Relaxed structures from a DFT study of one Mg atom on free-standing graphene with a 21.8° tilt boundary of pentagons and heptagons

They can include metastable forms and reference structures, such as a clean host or a free molecule. Learned potentials proposed many of the starting structures, and made any amorphous part.

A slab (C96Mg), relaxed in r2SCAN+rVV10:
97
Lattice="13.051 0 0 0 19.346 0 0 0 14" pbc="T T F"
C 9.423 0.002 5.247
C 10.274 18.243 5.241
C 11.628 18.63 5.248
C 1.51 0.001 5.279
C 2.897 0.001 5.286
C 8.036 0.001 5.268
C 5.102 0.719 5.293
C 11.628 0.719 5.257
C 3.748 1.106 5.297
C 10.274 1.106 5.256
C 0.956 1.386 5.284
C 7.482 1.386 5.285
C 6.088 1.712 5.296
C 12.614 1.712 5.277
C 3.263 2.376 5.302
C 9.789 2.377 5.281
C 1.849 2.519 5.297
C 8.375 2.519 5.29
C 5.614 3.085 5.304
C 12.14 3.085 5.291
C 4.22 3.412 5.306
C 10.746 3.412 5.294
C 1.39 3.868 5.302
C 7.915 3.867 5.303
C 0.006 4.161 5.301
C 6.532 4.16 5.306
C 3.748 4.737 5.308
C 10.274 4.737 5.304
C 2.326 4.939 5.307
C 8.851 4.939 5.306
C 6.067 5.515 5.308
C 12.593 5.515 5.305
C 4.684 5.808 5.308
C 11.209 5.808 5.306
C 1.853 6.264 5.307
C 8.379 6.264 5.309
C 0.46 6.591 5.306
C 6.985 6.591 5.307
C 4.224 7.156 5.305
C 10.75 7.156 5.306
C 2.81 7.299 5.305
C 9.336 7.299 5.307
C 6.511 7.964 5.303
C 13.036 7.964 5.302
C 5.117 8.29 5.3
C 11.643 8.29 5.301
C 2.325 8.57 5.299
C 8.851 8.57 5.303
C 0.971 8.957 5.297
C 7.497 8.956 5.299
C 3.176 9.674 5.291
C 4.563 9.674 5.292
C 9.702 9.674 5.296
C 11.089 9.674 5.295
C 0.971 10.392 5.287
C 7.497 10.392 5.289
C 2.325 10.779 5.282
C 8.851 10.779 5.287
C 5.117 11.059 5.285
C 11.643 11.059 5.287
C 6.511 11.385 5.284
C 13.036 11.385 5.283
C 2.81 12.049 5.277
C 9.336 12.049 5.281
C 4.224 12.192 5.278
C 10.75 12.193 5.281
C 0.46 12.758 5.276
C 6.985 12.758 5.278
C 1.853 13.085 5.274
C 8.379 13.085 5.277
C 4.684 13.54 5.275
C 11.209 13.54 5.275
C 6.067 13.834 5.275
C 12.593 13.834 5.273
C 2.326 14.41 5.271
C 8.851 14.41 5.273
C 3.748 14.611 5.272
C 10.274 14.612 5.271
C 0.006 15.188 5.269
C 6.532 15.188 5.274
C 1.39 15.481 5.27
C 7.915 15.481 5.272
C 4.22 15.936 5.273
C 10.746 15.937 5.263
C 5.614 16.264 5.274
C 12.14 16.264 5.263
C 1.849 16.829 5.271
C 8.375 16.829 5.266
C 3.263 16.972 5.274
C 9.789 16.972 5.255
C 6.088 17.637 5.277
C 12.614 17.637 5.259
C 0.956 17.962 5.27
C 7.482 17.963 5.271
C 3.749 18.243 5.28
C 5.102 18.629 5.283
Mg 10.673 19.337 8.759

A slab (C96Mg), relaxed in r2SCAN+rVV10:
97
Lattice="13.051 0 0 0 19.346 0 0 0 14" pbc="T T F"
C 1.51 0 5.249
C 9.423 0 5.243
C 11.628 0.718 5.227
C 10.274 1.104 5.229
C 0.956 1.385 5.23
C 7.481 1.384 5.245
C 6.088 1.71 5.247
C 12.614 1.711 5.218
C 3.263 2.375 5.237
C 9.788 2.375 5.225
C 1.849 2.518 5.227
C 8.374 2.518 5.231
C 5.614 3.083 5.232
C 12.139 3.083 5.213
C 4.22 3.41 5.227
C 10.746 3.41 5.215
C 1.389 3.866 5.213
C 7.915 3.866 5.221
C 0.006 4.159 5.209
C 6.531 4.159 5.221
C 3.748 4.735 5.213
C 10.273 4.735 5.209
C 2.325 4.937 5.208
C 8.851 4.937 5.211
C 6.067 5.513 5.211
C 12.593 5.514 5.204
C 4.684 5.806 5.208
C 11.209 5.806 5.204
C 1.853 6.262 5.201
C 8.378 6.262 5.205
C 0.459 6.589 5.201
C 6.985 6.589 5.206
C 4.224 7.155 5.204
C 10.75 7.155 5.202
C 2.81 7.298 5.2
C 9.336 7.298 5.202
C 6.511 7.962 5.206
C 13.036 7.962 5.203
C 5.117 8.288 5.208
C 11.643 8.288 5.205
C 2.325 8.568 5.201
C 8.85 8.568 5.203
C 0.971 8.955 5.204
C 7.496 8.955 5.207
C 3.176 9.673 5.209
C 4.563 9.673 5.213
C 9.702 9.673 5.209
C 11.088 9.673 5.212
C 0.971 10.391 5.214
C 7.496 10.391 5.217
C 2.325 10.777 5.217
C 8.85 10.777 5.219
C 5.117 11.057 5.227
C 11.643 11.057 5.224
C 6.511 11.383 5.23
C 13.036 11.383 5.226
C 2.81 12.048 5.233
C 9.336 12.048 5.234
C 4.224 12.191 5.237
C 10.75 12.191 5.236
C 0.459 12.756 5.24
C 6.985 12.756 5.244
C 1.853 13.083 5.244
C 8.378 13.083 5.247
C 11.209 13.539 5.248
C 12.593 13.832 5.248
C 12.614 17.634 5.243
C 10.274 18.241 5.246
C 11.628 18.627 5.238
C 2.897 0 5.262
C 8.036 0 5.253
C 5.102 0.718 5.261
C 3.748 1.104 5.256
C 4.684 13.539 5.252
C 6.067 13.832 5.255
C 2.325 14.408 5.256
C 8.851 14.408 5.258
C 3.748 14.61 5.26
C 10.273 14.61 5.257
C 0.006 15.186 5.254
C 6.531 15.187 5.265
C 1.389 15.479 5.258
C 7.915 15.479 5.265
C 4.22 15.935 5.269
C 10.746 15.935 5.259
C 5.614 16.262 5.271
C 12.139 16.262 5.252
C 1.849 16.827 5.261
C 8.374 16.828 5.265
C 3.263 16.971 5.27
C 9.788 16.971 5.259
C 6.088 17.635 5.27
C 0.956 17.96 5.25
C 7.481 17.961 5.264
C 3.748 18.241 5.272
C 5.102 18.628 5.271
Mg 12.222 0.098 8.8

A slab (C96Mg), relaxed in r2SCAN+rVV10:
97
Lattice="13.051 0 0 0 19.346 0 0 0 14" pbc="T T F"
C 5.083 0.711 5.23
C 3.729 1.098 5.219
C 3.729 18.234 5.216
C 5.083 18.621 5.229
C 2.877 19.339 5.209
C 11.608 0.711 5.27
C 10.255 1.098 5.268
C 0.937 1.378 5.276
C 7.462 1.378 5.282
C 6.069 1.704 5.271
C 12.594 1.704 5.287
C 3.244 2.368 5.268
C 9.769 2.368 5.294
C 1.83 2.511 5.288
C 8.355 2.511 5.301
C 5.595 3.076 5.301
C 12.12 3.076 5.313
C 4.201 3.404 5.306
C 10.726 3.404 5.319
C 1.37 3.859 5.327
C 7.896 3.859 5.33
C 6.512 4.152 5.335
C 13.038 4.152 5.338
C 3.728 4.728 5.348
C 6.512 15.18 5.35
C 1.37 15.473 5.341
C 7.896 15.473 5.345
C 4.201 15.928 5.315
C 10.726 15.928 5.333
C 5.594 16.256 5.311
C 12.12 16.256 5.325
C 1.83 16.821 5.296
C 8.355 16.821 5.311
C 3.244 16.963 5.271
C 9.769 16.964 5.303
C 6.069 17.628 5.276
C 12.594 17.629 5.294
C 0.937 17.954 5.281
C 7.462 17.954 5.287
C 10.255 18.234 5.27
C 11.608 18.621 5.272
C 1.49 19.339 5.25
C 8.016 19.339 5.273
C 9.403 19.339 5.263
C 10.254 4.729 5.353
C 2.306 4.93 5.356
C 8.832 4.93 5.358
C 6.048 5.506 5.37
C 12.573 5.506 5.373
C 4.664 5.799 5.379
C 11.19 5.8 5.38
C 1.834 6.255 5.396
C 8.359 6.255 5.395
C 0.44 6.582 5.402
C 6.965 6.582 5.4
C 4.205 7.147 5.414
C 10.73 7.148 5.413
C 2.791 7.291 5.427
C 9.316 7.291 5.425
C 6.491 7.955 5.428
C 13.017 7.955 5.43
C 5.098 8.281 5.43
C 11.623 8.281 5.43
C 4.544 9.666 5.448
C 11.069 9.666 5.447
C 5.098 11.051 5.436
C 11.623 11.051 5.436
C 6.491 11.377 5.435
C 13.017 11.377 5.436
C 2.791 12.041 5.434
C 9.316 12.041 5.433
C 4.205 12.185 5.423
C 10.73 12.184 5.424
C 0.44 12.75 5.414
C 6.965 12.75 5.413
C 1.834 13.077 5.408
C 8.359 13.077 5.409
C 4.664 13.533 5.393
C 11.19 13.533 5.396
C 6.048 13.826 5.385
C 12.574 13.826 5.388
C 2.306 14.402 5.37
C 8.832 14.402 5.375
C 3.728 14.604 5.363
C 10.254 14.604 5.37
C 13.038 15.18 5.354
C 2.305 8.561 5.461
C 8.831 8.561 5.458
C 0.952 8.948 5.456
C 7.477 8.948 5.454
C 3.157 9.666 5.466
C 9.682 9.666 5.464
C 0.952 10.384 5.457
C 7.477 10.384 5.455
C 2.305 10.771 5.462
C 8.831 10.771 5.459
Mg 3.771 19.042 8.791

A slab (C96Mg), relaxed in r2SCAN+rVV10:
97
Lattice="13.051 0 0 0 19.346 0 0 0 14" pbc="T T F"
C 0.951 1.397 6.039
C 12.606 1.726 6.026
C 3.259 2.38 6.042
C 1.849 2.529 6.027
C 8.366 2.518 6.047
C 5.607 3.084 6.031
C 12.131 3.091 6.008
C 4.214 3.414 6.018
C 10.734 3.413 6.012
C 1.385 3.872 5.997
C 7.908 3.867 6.015
C 0.001 4.165 5.991
C 6.525 4.161 6.011
C 3.742 4.74 5.994
C 10.264 4.739 5.992
C 2.322 4.942 5.987
C 8.844 4.938 5.996
C 6.061 5.514 5.997
C 12.586 5.517 5.983
C 4.678 5.809 5.992
C 11.202 5.809 5.985
C 1.848 6.266 5.982
C 8.372 6.264 5.989
C 0.454 6.593 5.985
C 6.979 6.591 5.995
C 4.219 7.157 5.995
C 10.744 7.155 5.991
C 2.805 7.3 5.989
C 9.329 7.298 5.991
C 6.505 7.963 6.008
C 13.03 7.964 6
C 5.112 8.289 6.013
C 11.637 8.289 6.007
C 2.319 8.569 6.005
C 8.844 8.569 6.007
C 0.966 8.955 6.014
C 7.491 8.955 6.019
C 3.171 9.672 6.031
C 4.558 9.672 6.037
C 9.696 9.672 6.03
C 11.083 9.672 6.032
C 0.966 10.389 6.046
C 1.507 0 6.084
C 2.893 0 6.116
C 8.021 0 6.115
C 9.412 0 6.127
C 5.093 0.721 6.1
C 11.614 0.725 6.085
C 3.744 1.107 6.089
C 10.259 1.105 6.098
C 7.472 1.382 6.077
C 6.079 1.711 6.068
C 9.777 2.379 6.051
C 7.491 10.39 6.051
C 2.319 10.775 6.057
C 8.844 10.776 6.058
C 5.112 11.056 6.069
C 11.637 11.056 6.062
C 6.505 11.382 6.076
C 13.03 11.381 6.068
C 2.805 12.045 6.088
C 9.329 12.047 6.087
C 4.219 12.188 6.092
C 10.744 12.189 6.087
C 0.454 12.752 6.095
C 6.979 12.754 6.104
C 1.848 13.079 6.105
C 8.372 13.081 6.11
C 4.678 13.536 6.117
C 11.202 13.536 6.107
C 6.061 13.83 6.122
C 12.586 13.827 6.108
C 2.322 14.402 6.122
C 8.844 14.407 6.127
C 3.742 14.605 6.129
C 10.264 14.606 6.124
C 0.001 15.179 6.115
C 6.525 15.184 6.135
C 1.385 15.472 6.121
C 7.908 15.478 6.136
C 4.214 15.931 6.141
C 10.734 15.931 6.13
C 5.607 16.261 6.141
C 12.131 16.253 6.116
C 1.849 16.816 6.124
C 8.366 16.827 6.14
C 3.259 16.965 6.14
C 9.777 16.966 6.145
C 6.079 17.634 6.136
C 12.606 17.619 6.092
C 0.951 17.948 6.095
C 7.472 17.963 6.131
C 3.744 18.239 6.14
C 10.258 18.241 6.147
C 5.092 18.625 6.132
C 11.614 18.621 6.115
Mg 12.913 0.014 8.018

A slab (C96), relaxed in r2SCAN+rVV10:
96
Lattice="13.051 0 0 0 19.346 0 0 0 14" pbc="T T F"
C 2.89 0 6.946
C 9.416 0 6.947
C 2.319 14.408 6.944
C 8.844 14.408 6.945
C 3.741 14.61 6.942
C 10.267 14.61 6.942
C -0.001 15.186 6.939
C 6.525 15.186 6.94
C 1.383 15.479 6.936
C 7.908 15.479 6.937
C 4.213 15.935 6.93
C 10.739 15.935 6.93
C 5.607 16.262 6.933
C 12.133 16.262 6.932
C 1.842 16.828 6.932
C 8.368 16.828 6.933
C 3.256 16.971 6.925
C 9.782 16.971 6.926
C 6.081 17.635 6.938
C 12.607 17.635 6.937
C 0.949 17.961 6.943
C 7.475 17.961 6.944
C 3.742 18.241 6.927
C 10.267 18.241 6.927
C 5.095 18.628 6.94
C 11.621 18.628 6.939
C 1.503 0 6.958
C 8.029 0 6.959
C 5.095 0.718 6.967
C 11.621 0.718 6.966
C 3.742 1.104 6.972
C 10.267 1.104 6.971
C 0.949 1.384 6.99
C 7.475 1.384 6.992
C 6.081 1.71 6.997
C 12.607 1.71 6.996
C 3.256 2.374 7.009
C 9.782 2.374 7.009
C 1.842 2.518 7.015
C 8.368 2.517 7.016
C 5.607 3.083 7.027
C 12.133 3.083 7.027
C 4.213 3.41 7.034
C 10.739 3.41 7.034
C 1.383 3.866 7.042
C 7.908 3.865 7.043
C -0.001 4.159 7.046
C 6.525 4.159 7.047
C 4.556 9.673 7.041
C 11.082 9.673 7.041
C 0.964 10.391 7.031
C 7.49 10.391 7.033
C 2.318 10.777 7.026
C 8.844 10.777 7.028
C 5.111 11.057 7.009
C 11.636 11.057 7.009
C 6.504 11.383 7.004
C 13.029 11.383 7.003
C 2.803 12.047 6.99
C 9.329 12.047 6.991
C 4.218 12.19 6.985
C 10.743 12.19 6.985
C 0.453 12.756 6.973
C 6.978 12.756 6.974
C 1.846 13.083 6.966
C 8.372 13.083 6.967
C 4.677 13.538 6.959
C 11.202 13.538 6.958
C 6.06 13.831 6.955
C 12.586 13.831 6.954
C 3.741 4.735 7.056
C 10.267 4.735 7.057
C 2.319 4.937 7.058
C 8.844 4.937 7.059
C 6.06 5.513 7.062
C 12.586 5.513 7.061
C 4.677 5.806 7.064
C 11.202 5.806 7.064
C 1.846 6.262 7.07
C 8.372 6.262 7.071
C 0.453 6.589 7.067
C 6.978 6.589 7.068
C 4.218 7.155 7.067
C 10.743 7.155 7.067
C 2.803 7.298 7.074
C 9.329 7.298 7.075
C 6.504 7.962 7.063
C 13.029 7.962 7.061
C 5.111 8.288 7.057
C 11.636 8.288 7.056
C 2.318 8.568 7.07
C 8.844 8.568 7.072
C 0.964 8.955 7.059
C 7.49 8.955 7.06
C 3.17 9.673 7.051
C 9.695 9.673 7.052
